Relaxed crystal structures

PbO2 (P4/nmm), relaxed in r2SCAN:
{"group": "P4/nmm", "origin": 1, "cell": {"a": 4.22, "c": 6.069}, "sites": [["Pb", "2c", 0, 0.5, 0.2791], ["O", "4f", 0, 0, 0.1196]]}

PbO2 (Pa-3), relaxed in r2SCAN:
{"group": "Pa-3", "cell": {"a": 5.813}, "sites": [["Pb", "4a", 0, 0, 0], ["O", "8c", 0.4267, 0.4267, 0.4267]]}

Pb2O3 (P-31m), relaxed in r2SCAN:
{"group": "P-31m", "cell": {"a": 5.639, "c": 9.247}, "sites": [["Pb", "2c", "1/3", "2/3", 0], ["Pb", "2e", 0, 0, 0.2431], ["O", "6k", 0.3508, 0, 0.1275]]}

Pb5O6 (R3c), relaxed in r2SCAN:
{"group": "R3c", "cell": {"a": 10.254, "c": 12.878}, "sites": [["Pb", "6a", 0, 0, 0], ["Pb", "6a", 0, 0, 0.243], ["Pb", "18b", 0.3404, -0.0093, 0.2294], ["O", "18b", 0.1849, 0.0513, 0.1236], ["O", "18b", 0.8091, 0.9857, 0.9223]]}

Pb3O4 (P21/c), relaxed in r2SCAN:
{"group": "P2_1/c", "cell": {"a": 8.687, "b": 5.2, "c": 6.004, "beta": 96.37}, "sites": [["Pb", "2a", 0, 0, 0], ["Pb", "4e", 0.3154, 0.9988, 0.7032], ["O", "4e", 0.0886, 0.8167, 0.7162], ["O", "4e", 0.2364, 0.3481, 0.5183]]}

Pb2O3 (P21/c), relaxed in r2SCAN:
{"group": "P2_1/c", "cell": {"a": 11.817, "b": 5.128, "c": 6.034, "beta": 103.97}, "sites": [["Pb", "4e", 0.1195, -0.0036, 0.8933], ["Pb", "4e", 0.3603, 0.9991, 0.6665], ["O", "4e", 0.1921, 0.8084, 0.6373], ["O", "4e", 0.2965, 0.3411, 0.4566], ["O", "4e", 0.0514, 0.1844, 0.1593]]}
